Relaxed surfaces of Ca4RuO6 (R-3c)

Miller indices refer to the conventional cell with roughly a = 9.4 Å, c = 11.2 Å. A slab's termination, or an adsorbate's site, needn't be the most stable one. Unless it was free, the lattice is the bulk crystal's, which may come from another functional.

A (11-20) slab with H added as an adsorbate (Ca16HO24Ru4, net moment 1 μB), relaxed in r2SCAN with the first 22 atoms held:
45
Lattice="6.5389 0 0 -0.3199 9.1281 0 0 0 23.0609" pbc="T T F"
O 0.236 5.657 6.402
O 2.552 8.036 6.402
Ca 0.88 0.674 6.535
Ca 2.23 3.89 6.535
O 2.817 1.751 6.949
O 0.291 2.813 6.947
Ca 4.664 6.846 6.943
O 4.29 4.58 7.345
O 5.038 9.113 7.346
Ca 4.824 2.282 7.724
Ru 6.296 4.572 7.899
Ru 3.032 9.12 7.899
Ca 1.395 6.846 7.977
O 1.671 4.632 8.617
O 1.119 9.06 8.618
O 5.916 6.252 8.981
O 3.412 7.44 8.98
Ca 1.555 2.282 9.338
O 3.803 1.09 9.509
O 5.846 3.474 9.509
Ca 3.788 5.172 9.681
Ca 5.541 8.52 9.682
Ca 0.519 5.16 10.869
Ca 2.253 8.535 10.891
O 0.523 1.114 11.044
O 2.586 3.488 11.031
Ca 4.854 2.247 11.198
O 2.68 6.253 11.598
O 0.156 7.412 11.621
O 4.966 4.621 11.938
O 4.376 9.025 11.961
Ru 3.055 4.539 12.64
Ca 4.692 6.833 12.606
Ru -0.223 9.105 12.695
Ca 1.543 2.251 12.803
O 1.041 4.535 13.21
O 1.756 9.087 13.302
O 3.597 2.766 13.533
Ca 1.458 6.784 13.567
O 6.143 1.676 13.757
Ca 4.12 0.669 13.989
Ca 5.523 3.852 14.02
O 3.549 5.598 14.159
O 5.839 7.847 14.386
H 6.168 8.345 15.14

A (11-20) slab with H added as an adsorbate (Ca16HO24Ru4, net moment 1 μB), relaxed in r2SCAN with the first 22 atoms held:
45
Lattice="6.5389 0 0 -0.3199 9.1281 0 0 0 23.0609" pbc="T T F"
O 0.236 5.657 6.402
O 2.552 8.036 6.402
Ca 0.88 0.674 6.535
Ca 2.23 3.89 6.535
O 2.817 1.751 6.949
O 0.291 2.813 6.947
Ca 4.664 6.846 6.943
O 4.29 4.58 7.345
O 5.038 9.113 7.346
Ca 4.824 2.282 7.724
Ru 6.296 4.572 7.899
Ru 3.032 9.12 7.899
Ca 1.395 6.846 7.977
O 1.671 4.632 8.617
O 1.119 9.06 8.618
O 5.916 6.252 8.981
O 3.412 7.44 8.98
Ca 1.555 2.282 9.338
O 3.803 1.09 9.509
O 5.846 3.474 9.509
Ca 3.788 5.172 9.681
Ca 5.541 8.52 9.682
Ca 0.535 5.166 10.892
Ca 2.268 8.531 10.872
O 0.5 1.088 11.025
O 2.547 3.386 11.095
Ca 4.824 2.306 11.171
O 2.651 6.253 11.557
O 0.151 7.463 11.624
O 4.348 9.056 11.931
O 4.928 4.639 11.962
Ru 0.031 0.034 12.637
Ca 4.653 6.846 12.584
Ru 2.994 4.602 12.718
Ca 1.489 2.313 12.828
O 2.058 0.065 13.226
O 1.006 4.608 13.305
O 5.896 1.871 13.446
Ca 1.454 6.873 13.595
Ca 5.478 4.014 14.028
Ca 4.142 0.591 14.06
O 3.334 2.915 14.215
O 3.541 5.769 14.227
O 5.732 8.171 14.173
H 2.904 3.431 14.909

A (11-20) slab with NH3 added as an adsorbate (Ca16H3NO24Ru4), relaxed in r2SCAN with the first 22 atoms held:
48
Lattice="6.5389 0 0 -0.3199 9.1281 0 0 0 23.0609" pbc="T T F"
O 0.236 5.657 6.402
O 2.552 8.036 6.402
Ca 0.88 0.674 6.535
Ca 2.23 3.89 6.535
O 2.817 1.751 6.949
O 0.291 2.813 6.947
Ca 4.664 6.846 6.943
O 4.29 4.58 7.345
O 5.038 9.113 7.346
Ca 4.824 2.282 7.724
Ru 6.296 4.572 7.899
Ru 3.032 9.12 7.899
Ca 1.395 6.846 7.977
O 1.671 4.632 8.617
O 1.119 9.06 8.618
O 5.916 6.252 8.981
O 3.412 7.44 8.98
Ca 1.555 2.282 9.338
O 3.803 1.09 9.509
O 5.846 3.474 9.509
Ca 3.788 5.172 9.681
Ca 5.541 8.52 9.682
Ca 0.506 5.182 10.875
Ca 2.261 8.518 10.879
O 2.628 3.447 11.044
O 0.537 1.077 11.053
Ca 4.825 2.297 11.226
O 2.628 6.235 11.543
O 0.118 7.441 11.594
O 4.938 4.661 11.978
O 4.377 9.082 11.951
Ca 4.616 6.864 12.589
Ru 3.021 4.578 12.659
Ru -0.246 9.125 12.669
Ca 1.573 2.276 12.819
O 1.031 4.55 13.142
O 1.751 9.102 13.225
O 6.098 1.742 13.614
O 3.563 2.851 13.65
Ca 1.34 6.823 13.626
Ca 4.141 0.688 14.035
Ca 5.567 3.892 14.065
O 3.358 5.758 14.155
O 5.772 8.051 14.189
H 5.757 6.625 15.625
H 4.494 5.663 15.727
N 5.504 5.676 15.919
H 5.661 5.603 16.917
